Relaxed structures from a DFT study of a free-standing 2.95 nm thick (110) film of RuAl (Pm-3m); 14 atomic layers, with 7.9 N atoms/nm² adsorbed in an ordered layer on the top face

They can include metastable forms, forms that only their symmetry keeps from distorting, and reference structures, such as a clean host or a free molecule. Many lattices were held, and may come from another functional.

A film (14 Al, 1 N and 14 Ru atoms), relaxed in PBEsol:
29
Lattice="2.983 0 0 0 4.2186 0 0 0 42.4" pbc="T T F"
Al 1.492 0.002 7.539
Ru 0.001 2.111 7.555
Ru 0 0.006 9.64
Al 1.492 2.115 9.635
Al 1.491 0.005 11.729
Ru 2.982 2.115 11.73
Ru 2.981 0.004 13.831
Al 1.49 2.113 13.84
Al 1.488 0.004 15.936
Ru 2.979 2.113 15.943
Ru 2.978 0.008 18.04
Al 1.486 2.117 18.047
Al 1.485 0.005 20.144
Ru 2.976 2.114 20.148
Ru 2.974 4.216 22.247
Al 1.483 2.109 22.251
Al 1.482 4.217 24.347
Ru 2.973 2.108 24.354
Ru 2.972 0.004 26.441
Al 1.481 2.112 26.461
Al 1.48 4.206 28.531
Ru 2.971 2.094 28.567
Ru 2.971 4.191 30.622
Al 1.479 2.089 30.694
Al 1.479 4.212 32.651
Ru 2.971 2.128 32.85
Ru 2.971 0.225 34.745
Al 1.48 2.399 35.204
N 2.971 1.521 36.047

A film (14 Al, 1 N and 14 Ru atoms), relaxed in PBEsol:
29
Lattice="2.983 0 0 0 4.2186 0 0 0 42.4" pbc="T T F"
Al 1.494 0.005 7.531
Ru 0.003 2.114 7.549
Ru 0.002 0.004 9.631
Al 1.493 2.113 9.63
Al 1.492 0.003 11.719
Ru 0.001 2.113 11.724
Ru 2.982 0.004 13.821
Al 1.49 2.113 13.832
Al 1.488 0.005 15.926
Ru 2.98 2.114 15.936
Ru 2.977 0.006 18.032
Al 1.486 2.116 18.039
Al 1.484 0.006 20.137
Ru 2.975 2.116 20.141
Ru 2.973 0.009 22.245
Al 1.482 2.118 22.245
Al 1.48 0.011 24.353
Ru 2.972 2.12 24.351
Ru 2.971 0.014 26.46
Al 1.479 2.123 26.457
Al 1.479 0.015 28.566
Ru 2.971 2.125 28.561
Ru 2.971 0.016 30.66
Al 1.479 2.125 30.677
Al 1.479 0.017 32.747
Ru 2.971 2.127 32.806
Al 1.48 2.126 34.813
Ru 2.971 0.017 35.239
N 2.971 0.015 36.884

A film (14 Al, 1 N and 14 Ru atoms), relaxed in PBEsol:
29
Lattice="2.983 0 0 0 4.2186 0 0 0 42.4" pbc="T T F"
Al 1.491 0.005 7.547
Ru 2.982 2.115 7.563
Ru 2.982 0.003 9.648
Al 1.49 2.113 9.644
Al 1.49 0.005 11.737
Ru 2.981 2.114 11.74
Ru 2.98 0.007 13.84
Al 1.489 2.115 13.85
Al 1.487 0.006 15.947
Ru 2.979 2.115 15.954
Ru 2.978 0.008 18.053
Al 1.486 2.117 18.06
Al 1.485 0.013 20.158
Ru 2.976 2.124 20.165
Ru 2.976 0.021 22.264
Al 1.484 2.13 22.27
Al 1.483 0.029 24.369
Ru 2.974 2.138 24.373
Ru 2.973 0.051 26.473
Al 1.482 2.161 26.48
Al 1.481 0.07 28.573
Ru 2.973 2.181 28.587
Ru 2.972 0.072 30.67
Al 1.481 2.183 30.705
Al 1.48 0.079 32.696
Ru 2.971 2.189 32.862
Al 1.479 2.12 34.876
Ru 2.971 0.075 34.993
N 1.479 3.666 35.997

A film (14 Al, 1 N and 14 Ru atoms), relaxed in PBEsol:
29
Lattice="2.983 0 0 0 4.2186 0 0 0 42.4" pbc="T T F"
Al 1.491 0.002 7.559
Ru 2.982 2.112 7.576
Ru 2.982 0.004 9.659
Al 1.491 2.114 9.658
Al 1.49 0.005 11.746
Ru 2.982 2.114 11.752
Ru 2.982 0.005 13.848
Al 1.491 2.114 13.862
Al 1.492 0.006 15.954
Ru 0.001 2.116 15.966
Ru 0.004 0.009 18.061
Al 1.496 2.118 18.072
Al 1.5 0.008 20.169
Ru 0.008 2.117 20.175
Ru 0.011 0.007 22.283
Al 1.503 2.117 22.28
Al 1.504 0.012 24.395
Ru 0.013 2.122 24.383
Ru 0.015 0.017 26.505
Al 1.506 2.126 26.481
Al 1.511 0.015 28.621
Ru 0.02 2.123 28.581
Ru 0.024 0.01 30.729
Al 1.516 2.119 30.673
Al 1.517 0.043 32.848
Ru 0.025 2.15 32.771
Al 1.513 2.22 34.795
Ru 0.022 0.065 35.01
N 0.021 1.928 35.803

A film (14 Al, 1 N and 14 Ru atoms), relaxed in PBEsol:
29
Lattice="2.983 0 0 0 4.2186 0 0 0 42.4" pbc="T T F"
Al 1.487 0.002 7.573
Ru 2.979 2.111 7.588
Ru 2.979 0.004 9.673
Al 1.487 2.113 9.668
Al 1.487 0.004 11.76
Ru 2.979 2.113 11.762
Ru 2.979 0.003 13.861
Al 1.487 2.112 13.87
Al 1.487 0.004 15.965
Ru 2.979 2.114 15.972
Ru 2.979 0.004 18.068
Al 1.487 2.113 18.075
Al 1.487 0.005 20.171
Ru 2.979 2.114 20.177
Ru 2.979 0.008 22.275
Al 1.487 2.118 22.28
Al 1.487 0.015 24.378
Ru 2.979 2.125 24.381
Ru 2.979 0.012 26.479
Al 1.487 2.122 26.486
Al 1.487 0.012 28.579
Ru 2.979 2.119 28.592
Ru 2.979 0.02 30.674
Al 1.487 2.128 30.708
Al 1.487 0.017 32.7
Ru 2.979 2.125 32.864
Al 1.487 2.198 34.877
Ru 2.979 0.024 34.995
N 1.487 0.653 35.998

A film (14 Al, 1 N and 14 Ru atoms, net moment 0.3 μB), relaxed in r2SCAN:
29
Lattice="2.983 0 0 0 4.2186 0 0 0 42.4" pbc="T T F"
Ru 2.979 2.11 7.521
Al 1.487 0.001 7.552
Ru 2.979 0.003 9.634
Al 1.487 2.112 9.623
Al 1.487 0.003 11.731
Ru 2.979 2.112 11.728
Ru 2.979 0.003 13.841
Al 1.487 2.113 13.839
Al 1.487 0.006 15.951
Ru 2.979 2.116 15.95
Ru 2.979 0.009 18.058
Al 1.487 2.118 18.061
Al 1.487 0.009 20.167
Ru 2.979 2.117 20.17
Ru 2.979 0.008 22.278
Al 1.487 2.118 22.28
Al 1.487 0.01 24.385
Ru 2.979 2.121 24.39
Ru 2.979 0.007 26.493
Al 1.487 2.116 26.501
Al 1.487 0.006 28.602
Ru 2.979 2.113 28.611
Ru 2.979 0.013 30.708
Al 1.487 2.122 30.733
Al 1.487 0.008 32.74
Ru 2.979 2.116 32.896
Al 1.487 2.2 34.902
Ru 2.979 0.027 35.049
N 1.487 0.697 36.051
